Relaxed structures from a DFT study of these cases:
- tricarbonyl(trimethylenemethane)ruthenium adsorbed on a full inhibitor layer of butylphosphonic acid (bound by BuPO3H2 + OH* → PC4H10O3* + H2O; 3.3 per nm²) on amorphous HfO2 with 6.7 OH per nm²
- the reaction [C4H11O3P]* + Ru(tmm)(CO)3 → [C4H11O3P]Ru(tmm)(CO)2* + CO (Ru(tmm)(CO)3 = tricarbonyl(trimethylenemethane)ruthenium) at a full inhibitor layer of butylphosphonic acid (bound by BuPO3H2 + OH* → PC4H10O3* + H2O; 3.3 per nm²) on amorphous HfO2 with 6.7 OH per nm²
- the reaction O-H* + Ru(tmm)(CO)3 → O-Ru(CO)3(tmm·H)* (Ru(tmm)(CO)3 = tricarbonyl(trimethylenemethane)ruthenium) at a full inhibitor layer of butylphosphonic acid (bound by BuPO3H2 + OH* → PC4H10O3* + H2O; 3.3 per nm²) on amorphous HfO2 with 6.7 OH per nm²
- the reaction Ru(tmm)(CO)3 → Ru(tmm)(CO)2* + CO (Ru(tmm)(CO)3 = tricarbonyl(trimethylenemethane)ruthenium) at a full inhibitor layer of butylphosphonic acid (bound by BuPO3H2 + OH* → PC4H10O3* + H2O; 3.3 per nm²) on amorphous HfO2 with 6.7 OH per nm²
- tricarbonyl(trimethylenemethane)ruthenium adsorbed on a full inhibitor layer of butylphosphonic acid (bound by BuPO3H2 + OH* → PC4H10O3* + H2O; 3.3 per nm²), less one molecule per cell, on amorphous HfO2 with 6.7 OH per nm²
- the reaction O-H* + Ru(tmm)(CO)3 → O-Ru(CO)3(tmm·H)* (Ru(tmm)(CO)3 = tricarbonyl(trimethylenemethane)ruthenium) at a full inhibitor layer of butylphosphonic acid (bound by BuPO3H2 + OH* → PC4H10O3* + H2O; 3.3 per nm²), less one molecule per cell, on amorphous HfO2 with 6.7 OH per nm²
- the reaction [C4H10O3P]* + Ru(tmm)(CO)3 → [C4H10O3P]Ru(tmm)(CO)2* + CO (Ru(tmm)(CO)3 = tricarbonyl(trimethylenemethane)ruthenium) at a full inhibitor layer of butylphosphonic acid (bound by BuPO3H2 + OH* → PC4H10O3* + H2O; 3.3 per nm²), less one molecule per cell, on amorphous HfO2 with 6.7 OH per nm²
- the reaction Ru(tmm)(CO)3 → Ru(tmm)(CO)2* + CO (Ru(tmm)(CO)3 = tricarbonyl(trimethylenemethane)ruthenium) at a full inhibitor layer of butylphosphonic acid (bound by BuPO3H2 + OH* → PC4H10O3* + H2O; 3.3 per nm²), less one molecule per cell, on amorphous HfO2 with 6.7 OH per nm²

They can include metastable forms and reference structures, such as a clean host or a free molecule. Learned potentials proposed many of the starting structures, and made any amorphous part.

A slab (C23H56Hf28O74P4Ru), relaxed in r2SCAN+rVV10 with the first 49 atoms held:
186
Lattice="11.0452 0 0 -0.3012 10.8186 0 0 0 32.5" pbc="T T F"
H 3.936 6.808 6
O 4.147 7.473 6.655
H 0.503 1.544 7.021
H 2.618 3.776 7.005
O 1.034 0.885 7.479
O 1.971 3.436 7.627
H 6.892 8.544 7.691
O 1.544 9.102 7.87
O 9.528 8.735 8.066
Hf 3.057 7.979 8.209
H 4.377 10.627 8.22
O 2.018 6.307 8.3
O 4.565 9.685 8.312
O 6.901 8.257 8.61
Hf -0.088 9.996 8.559
O 10.165 4.413 8.75
Hf 2.333 1.742 8.914
O 4.261 1.958 8.916
Hf 1.026 4.792 8.981
H 6.879 6.044 8.958
O 9.872 0.572 9.287
O 6.962 5.309 9.578
O 7.571 2.533 9.751
Hf 8.725 8.243 9.782
O 1.72 0.124 9.932
Hf 5.617 9.168 10.042
O 1.548 3.061 10.13
Hf 8.717 4.309 10.109
O 3.958 7.954 10.117
Hf 5.618 2.347 10.356
O 9.403 6.454 10.389
O 10.53 9.066 10.431
O 5.564 0.263 10.567
Hf 8.797 1.012 10.78
O 7.66 9.826 10.836
O 0.983 5.385 10.872
O 5.046 4.194 10.951
O 6.887 7.56 10.973
O 9.74 2.813 11.216
Hf 6.206 5.764 11.69
O 1.466 8.172 11.661
Hf 0.733 10.249 11.7
Hf -0.152 6.857 11.828
Hf 0.517 3.438 11.92
O 7.726 4.499 11.956
O 4.279 2.079 12.061
O 6.846 1.814 12.203
Hf 3.387 7.977 12.179
O 5.192 9.052 12.168
O 9.938 0.153 12.27
O 0.979 1.448 12.308
O 4.203 6.095 12.369
O 10.355 5.022 12.647
O 2.815 10.145 12.574
Hf 5.154 0.305 12.672
Hf 7.395 8.704 12.728
Hf 4.017 4.008 12.762
O 9.407 8.077 12.761
O 2.133 3.759 13.181
O 6.744 6.883 13.398
O 6.686 10.456 13.499
Hf 7.444 3.094 13.649
O 0.438 9.872 13.692
O 0.37 6.873 13.941
Hf 10.819 1.051 13.96
O 5.619 4.078 13.965
O 8.875 1.752 14.228
O -0.001 3.112 14.199
O 3.086 8.034 14.237
O 8.205 4.868 14.5
O 4.4 0.256 14.564
Hf 10.212 5.063 14.683
Hf 10.175 8.55 14.721
Hf 2.253 10.077 14.718
O 7.97 8.75 14.793
O 1.632 1.109 15.022
O 3.252 5.092 15.041
H 4.744 6.986 14.964
Hf 7.937 0.147 15.135
O 6.576 1.804 15.135
Hf 1.863 3.312 15.258
Hf 7.407 6.661 15.314
Hf 1.928 6.806 15.41
O 9.667 10.524 15.414
O 5.317 6.577 15.63
O 3.778 2.722 15.712
O 9.493 6.811 15.712
O 0.884 5.085 15.787
O 0.956 8.617 15.799
Hf 4.953 4.489 16.058
Hf 4.995 1.171 16.313
O 9.595 3.901 16.493
O 6.892 5.138 16.688
O 3.242 10.125 16.692
O 6.308 10.56 16.69
H 10.115 0.831 16.77
H 7.552 4.442 16.828
H 6.304 9.635 16.992
O 0.788 2.798 17.072
O 7.258 7.896 17.191
O 5.763 2.867 17.331
O 9.676 1.499 17.352
P 10.35 2.954 17.401
H 9.447 6.64 17.393
O 2.567 6.942 17.356
H 1.309 0.757 17.845
O 4.072 4.959 17.84
H 0.828 9.831 18.058
H 5.401 2.96 18.22
P 3.038 10.5 18.192
O 4.165 0.968 18.299
P 3.393 6.207 18.421
O 9.169 6.683 18.355
P 7.877 7.562 18.529
C 1.296 10.73 18.478
H 8.99 9.635 18.708
H 8.096 4.298 18.835
O 4.427 7.164 19.022
H 3.948 8.501 19.026
C 10.064 3.453 19.092
H 8.083 2.578 19.173
H 10.519 4.441 19.211
H 1.72 4.779 19.236
O 3.549 9.457 19.196
H 6.633 10.265 19.243
H 5.93 6.877 19.251
C 8.572 3.521 19.436
C 8.4 9.028 19.406
O 6.924 6.768 19.464
H 0.606 6.933 19.607
C 2.294 5.593 19.692
H 10.592 2.758 19.752
C 1.172 0.143 19.928
H 0.086 0.297 19.934
H 1.791 2.206 19.939
C 7.266 9.844 20.029
H 9.092 8.676 20.177
H 8.722 0.819 20.309
C 1.369 6.627 20.332
H 2.939 5.129 20.446
H 1.056 10.056 20.516
C 1.849 1.335 20.601
H 1.934 7.53 20.59
H 6.632 9.184 20.628
H 2.917 1.132 20.725
H 6.315 4.587 20.661
C 8.09 0.158 20.913
C 8.329 3.832 20.907
H 6.388 2.866 21.044
H 8.767 4.809 21.143
H 7.235 0.76 21.233
C 6.847 3.837 21.252
H 4.403 7.648 21.324
H 0.226 5.117 21.363
H 8.854 3.097 21.531
H 9.883 7.171 21.511
C 0.705 6.076 21.592
H 0.162 1.9 21.845
H 9.494 10.008 21.875
C 1.222 1.653 21.951
H 6.562 6.703 22.048
C 8.558 10.505 22.14
C 10.728 7.029 22.191
H 6.684 4.061 22.307
H 1.483 5.856 22.33
C 4.323 8.133 22.29
H 1.717 2.497 22.434
H 0.126 8.01 22.387
H 3.529 8.864 22.39
H 1.286 0.794 22.625
O 3.864 4.105 22.602
H 7.962 9.802 22.728
H 9.117 0.527 22.786
C 6.434 7.205 23
C 4.101 5.09 23.139
H 10.332 6.653 23.136
C 5.5 8.285 23.087
H 7.291 7.204 23.663
Ru 4.498 6.727 24.035
C 5.283 8.799 24.403
H 4.507 9.539 24.554
C 2.738 7.016 24.726
O 1.681 7.224 25.112
H 6.116 8.833 25.094
C 5.256 5.925 25.598
O 5.742 5.468 26.528

A slab (C23H56Hf28O74P4Ru), relaxed in r2SCAN+rVV10 with the first 49 atoms held:
186
Lattice="11.0452 0 0 -0.3012 10.8186 0 0 0 32.5" pbc="T T F"
H 3.936 6.808 6
O 4.147 7.473 6.655
H 0.503 1.544 7.021
H 2.618 3.776 7.005
O 1.034 0.885 7.479
O 1.971 3.436 7.627
H 6.892 8.544 7.691
O 1.544 9.102 7.87
O 9.528 8.735 8.066
Hf 3.057 7.979 8.209
H 4.377 10.627 8.22
O 2.018 6.307 8.3
O 4.565 9.685 8.312
O 6.901 8.257 8.61
Hf -0.088 9.996 8.559
O 10.165 4.413 8.75
Hf 2.333 1.742 8.914
O 4.261 1.958 8.916
Hf 1.026 4.792 8.981
H 6.879 6.044 8.958
O 9.872 0.572 9.287
O 6.962 5.309 9.578
O 7.571 2.533 9.751
Hf 8.725 8.243 9.782
O 1.72 0.124 9.932
Hf 5.617 9.168 10.042
O 1.548 3.061 10.13
Hf 8.717 4.309 10.109
O 3.958 7.954 10.117
Hf 5.618 2.347 10.356
O 9.403 6.454 10.389
O 10.53 9.066 10.431
O 5.564 0.263 10.567
Hf 8.797 1.012 10.78
O 7.66 9.826 10.836
O 0.983 5.385 10.872
O 5.046 4.194 10.951
O 6.887 7.56 10.973
O 9.74 2.813 11.216
Hf 6.206 5.764 11.69
O 1.466 8.172 11.661
Hf 0.733 10.249 11.7
Hf -0.152 6.857 11.828
Hf 0.517 3.438 11.92
O 7.726 4.499 11.956
O 4.279 2.079 12.061
O 6.846 1.814 12.203
Hf 3.387 7.977 12.179
O 5.192 9.052 12.168
O 9.94 0.153 12.269
O 0.981 1.449 12.308
O 4.204 6.095 12.369
O 10.354 5.023 12.647
O 2.815 10.144 12.574
Hf 5.154 0.304 12.671
Hf 7.396 8.704 12.727
Hf 4.017 4.007 12.76
O 9.408 8.077 12.76
O 2.134 3.764 13.182
O 6.746 6.883 13.398
O 6.686 10.456 13.497
Hf 7.443 3.095 13.649
O 0.439 9.873 13.693
O 0.37 6.875 13.942
Hf 10.82 1.053 13.96
O 5.618 4.079 13.965
O 8.876 1.753 14.227
O -0.001 3.113 14.2
O 3.084 8.034 14.239
O 8.203 4.866 14.504
O 4.399 0.257 14.563
Hf 10.21 5.063 14.682
Hf 10.176 8.551 14.721
Hf 2.253 10.077 14.72
O 7.971 8.752 14.79
O 1.63 1.11 15.026
O 3.25 5.096 15.05
H 4.743 6.99 14.962
Hf 7.938 0.147 15.132
O 6.576 1.804 15.131
Hf 1.862 3.314 15.261
Hf 7.406 6.664 15.316
Hf 1.925 6.806 15.414
O 9.667 10.526 15.414
O 5.316 6.581 15.629
O 3.778 2.725 15.711
O 9.492 6.812 15.71
O 0.88 5.085 15.784
O 0.955 8.618 15.802
Hf 4.953 4.493 16.058
Hf 4.997 1.174 16.309
O 9.601 3.901 16.495
O 6.891 5.146 16.692
O 3.238 10.13 16.692
O 6.306 10.559 16.683
H 10.123 0.838 16.771
H 7.548 4.447 16.828
H 6.303 9.633 16.984
O 0.798 2.808 17.084
O 7.263 7.907 17.187
O 5.769 2.871 17.324
O 9.69 1.502 17.362
P 10.358 2.96 17.409
H 9.451 6.642 17.389
O 2.542 6.92 17.37
O 4.083 4.962 17.847
H 1.322 0.765 17.868
H 0.833 9.842 18.105
H 5.416 2.964 18.217
P 3.053 10.499 18.196
O 4.184 0.966 18.298
P 3.408 6.214 18.421
O 9.173 6.69 18.35
P 7.902 7.601 18.522
C 1.315 10.743 18.505
H 9.061 9.652 18.612
H 8.111 4.338 18.787
O 4.454 7.195 18.962
H 3.975 8.473 18.999
H 8.058 2.615 19.104
C 10.052 3.463 19.098
H 10.519 4.445 19.228
O 3.569 9.449 19.186
H 6.733 10.352 19.174
H 5.96 6.937 19.264
C 8.474 9.081 19.343
C 8.55 3.548 19.397
H 1.845 4.732 19.358
H 0.605 6.852 19.539
O 6.949 6.86 19.5
C 2.359 5.618 19.746
H 10.558 2.76 19.768
H 1.901 2.219 19.937
C 1.225 0.178 19.961
H 0.144 0.361 19.988
C 7.375 9.947 19.961
H 9.177 8.741 20.111
H 8.939 0.855 20.164
C 1.357 6.626 20.303
H 6.255 4.624 20.481
H 3.038 5.269 20.534
H 1.863 7.571 20.534
C 1.951 1.354 20.608
H 6.743 9.324 20.603
H 1.092 10.088 20.551
H 3.017 1.122 20.706
C 8.25 0.276 20.789
H 6.284 2.902 20.882
C 8.239 3.85 20.857
H 7.434 0.953 21.051
C 6.736 3.872 21.11
H 8.674 4.819 21.125
H 4.585 8.55 21.241
H 9.802 7.072 21.348
H 0.262 5.104 21.366
H 8.717 3.103 21.502
C 0.677 6.099 21.564
H 0.323 2.004 21.891
H 9.549 10.055 21.855
C 1.374 1.71 21.971
H 5.446 7.096 21.967
C 10.622 7.02 22.068
C 4.706 7.88 22.081
C 8.65 10.64 22.062
H 6.506 4.101 22.153
H -0.044 8.035 22.219
H 1.435 5.961 22.342
H 2.61 9.49 22.308
H 1.917 2.536 22.433
H 9.256 0.675 22.671
H 1.419 0.857 22.654
H 7.986 10.019 22.668
C 3.587 7.662 22.941
O 5.666 0.917 22.969
H 10.204 6.677 23.016
C 2.751 8.808 23.139
C 5.184 10.687 23.394
H 1.943 8.751 23.859
H 4.575 6.089 24.061
C 3.858 6.898 24.119
Ru 4.788 8.94 24.058
C 6.568 8.409 24.513
O 7.627 8.044 24.753
H 3.08 6.795 24.866
C 4.247 9.499 25.807
O 3.891 9.805 26.85

A slab (C23H56Hf28O74P4Ru), relaxed in r2SCAN+rVV10 with the first 49 atoms held:
186
Lattice="11.0452 0 0 -0.3012 10.8186 0 0 0 32.5" pbc="T T F"
H 3.936 6.808 6
O 4.147 7.473 6.655
H 0.503 1.544 7.021
H 2.618 3.776 7.005
O 1.034 0.885 7.479
O 1.971 3.436 7.627
H 6.892 8.544 7.691
O 1.544 9.102 7.87
O 9.528 8.735 8.066
Hf 3.057 7.979 8.209
H 4.377 10.627 8.22
O 2.018 6.307 8.3
O 4.565 9.685 8.312
O 6.901 8.257 8.61
Hf -0.088 9.996 8.559
O 10.165 4.413 8.75
Hf 2.333 1.742 8.914
O 4.261 1.958 8.916
Hf 1.026 4.792 8.981
H 6.879 6.044 8.958
O 9.872 0.572 9.287
O 6.962 5.309 9.578
O 7.571 2.533 9.751
Hf 8.725 8.243 9.782
O 1.72 0.124 9.932
Hf 5.617 9.168 10.042
O 1.548 3.061 10.13
Hf 8.717 4.309 10.109
O 3.958 7.954 10.117
Hf 5.618 2.347 10.356
O 9.403 6.454 10.389
O 10.53 9.066 10.431
O 5.564 0.263 10.567
Hf 8.797 1.012 10.78
O 7.66 9.826 10.836
O 0.983 5.385 10.872
O 5.046 4.194 10.951
O 6.887 7.56 10.973
O 9.74 2.813 11.216
Hf 6.206 5.764 11.69
O 1.466 8.172 11.661
Hf 0.733 10.249 11.7
Hf -0.152 6.857 11.828
Hf 0.517 3.438 11.92
O 7.726 4.499 11.956
O 4.279 2.079 12.061
O 6.846 1.814 12.203
Hf 3.387 7.977 12.179
O 5.192 9.052 12.168
O 9.94 0.153 12.269
O 0.98 1.449 12.308
O 4.203 6.095 12.368
O 10.355 5.023 12.647
O 2.815 10.144 12.573
Hf 5.154 0.304 12.671
Hf 7.396 8.704 12.728
Hf 4.017 4.007 12.761
O 9.408 8.077 12.76
O 2.133 3.762 13.181
O 6.745 6.883 13.398
O 6.686 10.456 13.498
Hf 7.444 3.095 13.649
O 0.438 9.872 13.692
O 0.371 6.874 13.942
Hf 10.82 1.052 13.96
O 5.619 4.08 13.964
O 8.876 1.752 14.227
O -0.001 3.113 14.199
O 3.085 8.034 14.238
O 8.204 4.868 14.502
O 4.4 0.257 14.563
Hf 10.211 5.063 14.683
Hf 10.176 8.55 14.721
Hf 2.253 10.077 14.718
O 7.971 8.751 14.792
O 1.633 1.109 15.022
O 3.251 5.096 15.043
H 4.744 6.992 14.965
Hf 7.938 0.147 15.134
O 6.577 1.805 15.132
Hf 1.862 3.313 15.259
Hf 7.407 6.663 15.316
Hf 1.928 6.806 15.412
O 9.667 10.525 15.414
O 5.317 6.582 15.631
O 3.779 2.725 15.706
O 9.493 6.811 15.711
O 0.883 5.085 15.788
O 0.955 8.618 15.8
Hf 4.952 4.493 16.057
Hf 4.995 1.175 16.308
O 9.596 3.901 16.494
O 6.891 5.144 16.692
O 3.242 10.125 16.691
O 6.306 10.562 16.687
H 10.115 0.833 16.772
H 7.549 4.447 16.833
H 6.302 9.637 16.991
O 0.789 2.797 17.074
O 7.265 7.903 17.192
O 5.765 2.871 17.326
O 9.676 1.5 17.353
P 10.351 2.955 17.403
H 9.451 6.639 17.394
O 2.561 6.938 17.361
O 4.07 4.956 17.838
H 1.302 0.732 17.855
H 0.842 9.808 18.098
H 5.403 2.964 18.215
P 3.048 10.501 18.191
O 4.164 0.976 18.292
P 3.398 6.207 18.421
O 9.174 6.685 18.355
P 7.891 7.577 18.528
C 1.307 10.719 18.497
H 9.041 9.631 18.684
H 8.103 4.317 18.837
O 4.439 7.167 19.005
H 3.965 8.503 19.017
C 10.063 3.454 19.094
H 8.074 2.594 19.161
H 10.525 4.439 19.217
O 3.58 9.465 19.191
H 6.702 10.323 19.203
H 1.745 4.775 19.269
H 5.943 6.895 19.251
C 8.57 3.531 19.434
C 8.436 9.045 19.388
O 6.935 6.803 19.478
H 0.623 6.933 19.606
C 2.314 5.601 19.709
H 10.585 2.754 19.754
H 1.79 2.223 19.905
C 1.206 0.152 19.95
H 0.118 0.285 19.974
C 7.319 9.893 19.997
H 9.119 8.689 20.166
H 8.829 0.831 20.271
C 1.381 6.633 20.339
H 2.969 5.155 20.466
C 1.873 1.369 20.587
H 1.941 7.539 20.598
H 6.664 9.254 20.597
H 1.117 10.079 20.551
H 2.947 1.187 20.697
H 6.325 4.626 20.66
C 8.165 0.201 20.874
C 8.323 3.831 20.906
H 6.363 2.899 21.016
H 7.327 0.837 21.172
C 6.838 3.857 21.242
H 8.775 4.799 21.154
H 4.503 7.674 21.287
H 0.25 5.114 21.367
H 8.832 3.083 21.525
H 9.868 7.142 21.469
C 0.707 6.084 21.594
H 0.197 1.937 21.845
C 1.263 1.709 21.939
H 9.511 9.994 21.879
H 6.621 6.722 22.118
C 8.596 10.54 22.121
C 10.703 7.025 22.165
C 4.409 8.209 22.224
H 6.672 4.067 22.3
H 1.477 5.885 22.346
H 3.631 8.963 22.263
H 1.752 2.571 22.394
H 0.08 8.016 22.357
H 1.352 0.867 22.632
O 3.871 4.214 22.702
H 7.961 9.88 22.716
H 9.187 0.564 22.753
C 6.477 7.271 23.04
C 5.566 8.374 23.047
H 10.299 6.652 23.108
C 4.105 5.216 23.206
H 7.314 7.286 23.728
Ru 4.501 6.887 24.038
C 5.322 8.957 24.329
H 4.559 9.72 24.418
C 2.727 7.246 24.653
O 1.662 7.497 24.988
H 6.134 9.007 25.043
C 5.188 6.148 25.664
O 5.629 5.731 26.633

A slab (C23H56Hf28O74P4Ru), relaxed in r2SCAN+rVV10 with the first 49 atoms held:
186
Lattice="11.0452 0 0 -0.3012 10.8186 0 0 0 32.5" pbc="T T F"
H 3.936 6.808 6
O 4.147 7.473 6.655
H 0.503 1.544 7.021
H 2.618 3.776 7.005
O 1.034 0.885 7.479
O 1.971 3.436 7.627
H 6.892 8.544 7.691
O 1.544 9.102 7.869
O 9.528 8.735 8.066
Hf 3.057 7.979 8.209
H 4.377 10.627 8.22
O 2.018 6.307 8.3
O 4.565 9.685 8.312
O 6.901 8.257 8.61
Hf -0.088 9.996 8.559
O 10.165 4.413 8.75
Hf 2.333 1.742 8.914
O 4.261 1.958 8.916
Hf 1.026 4.792 8.981
H 6.879 6.044 8.958
O 9.872 0.572 9.287
O 6.962 5.309 9.578
O 7.571 2.533 9.751
Hf 8.725 8.243 9.782
O 1.72 0.124 9.932
Hf 5.617 9.168 10.042
O 1.548 3.061 10.13
Hf 8.717 4.309 10.109
O 3.958 7.954 10.117
Hf 5.618 2.347 10.356
O 9.403 6.454 10.389
O 10.53 9.066 10.431
O 5.564 0.263 10.567
Hf 8.797 1.012 10.78
O 7.66 9.826 10.836
O 0.983 5.385 10.872
O 5.046 4.194 10.951
O 6.887 7.56 10.973
O 9.74 2.813 11.216
Hf 6.206 5.764 11.69
O 1.466 8.172 11.661
Hf 0.733 10.249 11.7
Hf -0.152 6.857 11.828
Hf 0.517 3.438 11.92
O 7.726 4.499 11.956
O 4.279 2.079 12.061
O 6.846 1.814 12.203
Hf 3.387 7.977 12.179
O 5.192 9.052 12.168
O 9.928 0.159 12.271
O 0.96 1.444 12.307
O 4.205 6.1 12.361
O 10.339 5.015 12.617
O 2.829 10.149 12.559
Hf 5.141 0.304 12.683
Hf 4.006 4.016 12.731
Hf 7.38 8.69 12.744
O 9.394 8.092 12.759
O 2.141 3.716 13.183
O 6.765 6.848 13.407
O 6.696 10.465 13.512
Hf 7.421 3.072 13.672
O 0.439 9.885 13.693
O 0.395 6.857 13.89
Hf 10.777 1.046 13.971
O 5.588 4.038 13.966
O -0.015 3.107 14.197
O 3.106 8.053 14.239
O 8.831 1.742 14.25
O 8.226 4.828 14.508
O 4.384 0.353 14.566
Hf 10.253 5.058 14.642
Hf 10.154 8.574 14.703
Hf 2.273 10.115 14.688
O 7.915 8.677 14.839
O 1.647 1.142 14.982
O 3.284 5.108 14.954
H 4.816 7.087 15.018
Hf 7.879 0.125 15.184
Hf 1.884 3.259 15.255
Hf 7.458 6.619 15.333
O 6.59 1.841 15.351
Hf 1.909 6.844 15.378
O 9.6 10.497 15.355
O 9.54 6.794 15.621
O 0.936 5.064 15.727
O 5.373 6.61 15.654
O 0.913 8.587 15.779
O 3.826 2.776 15.977
Hf 4.866 4.538 15.989
O 6.033 10.272 16.434
Hf 4.923 1.07 16.503
H 7.614 4.222 16.472
O 9.65 4.069 16.559
O 6.878 4.84 16.624
O 3.105 10.121 16.621
H 5.91 9.36 16.727
O 0.804 2.773 16.997
H 9.906 6.799 17.229
O 2.587 6.865 17.295
O 7.52 7.522 17.376
H 0.45 10.364 17.429
P 10.481 3.224 17.496
O 9.581 1.909 17.693
H 10.091 1.122 17.932
H 6.994 2.132 17.857
O 4.272 5.094 17.87
O 6.093 1.863 18.066
H 7.216 5.165 18.133
P 2.716 10.43 18.137
O 3.709 0.983 18.234
O 9.807 6.89 18.217
P 3.607 6.4 18.339
O 8.176 10.37 18.304
C 0.94 10.647 18.366
H 1.118 0.907 18.498
O 4.706 7.476 18.532
P 8.274 6.961 18.569
H 4.208 8.371 18.763
C 7.171 10.13 18.781
H 0.28 4.867 18.909
O 7.706 5.549 18.919
O 3.228 9.362 19.044
C 10.667 4.009 19.079
H 9.693 4.427 19.337
H 0.473 8.798 19.374
C 0.345 9.872 19.545
H 10.309 10.051 19.543
H 2.299 5.163 19.868
C 2.762 6.152 19.895
H 1.966 6.904 19.933
H 1.177 2.834 20.015
H 8.12 3.523 19.978
H 8.764 8.709 20.137
H 8.832 1.212 20.213
H 10.605 2.182 20.232
C 0.137 3.112 20.2
C 8.317 7.717 20.185
Ru 5.997 1.71 20.453
C 4.372 2.623 20.503
H 6.3 8.376 20.532
O 3.368 3.164 20.683
H 9.072 7.079 20.667
C 7.434 3.398 20.801
C 5.235 0.061 20.924
H 6.58 6.694 20.916
C 0.897 10.258 20.913
H 1.131 0.525 21.039
C 8.113 1.089 21.012
H 4.536 5.609 21
C 7.019 7.692 20.983
H 1.956 10.001 20.963
C 3.686 6.292 21.107
H 4.094 7.307 21.123
H 6.998 4.306 21.198
H 0.584 4.732 21.54
O 4.574 9.957 21.519
H 8.18 0.171 21.584
C 7.593 2.259 21.639
C 0.01 3.8 21.556
H 10.007 4.082 21.706
H 0.189 8.477 21.928
C 0.145 9.565 22.04
H 10.134 9.853 22.051
H 2.64 4.971 22.441
C 2.98 6.01 22.426
C 6.485 2.022 22.526
H 2.083 6.637 22.497
C 7.233 8.051 22.451
H 7.706 9.038 22.525
H 1.516 2.618 22.574
C 0.473 2.916 22.704
H 10.913 2.007 22.757
H 9.087 6.965 22.854
H 6.251 8.154 22.918
H 5.988 2.877 22.97
H 0.567 9.814 23.016
H 6.486 1.122 23.132
H 7.619 6.029 23.135
C 8.059 7.027 23.22
H 4.804 5.689 23.553
C 3.885 6.277 23.621
H 0.385 3.431 23.662
H 4.168 7.331 23.666
H 8.111 7.28 24.28
H 3.395 6.021 24.562
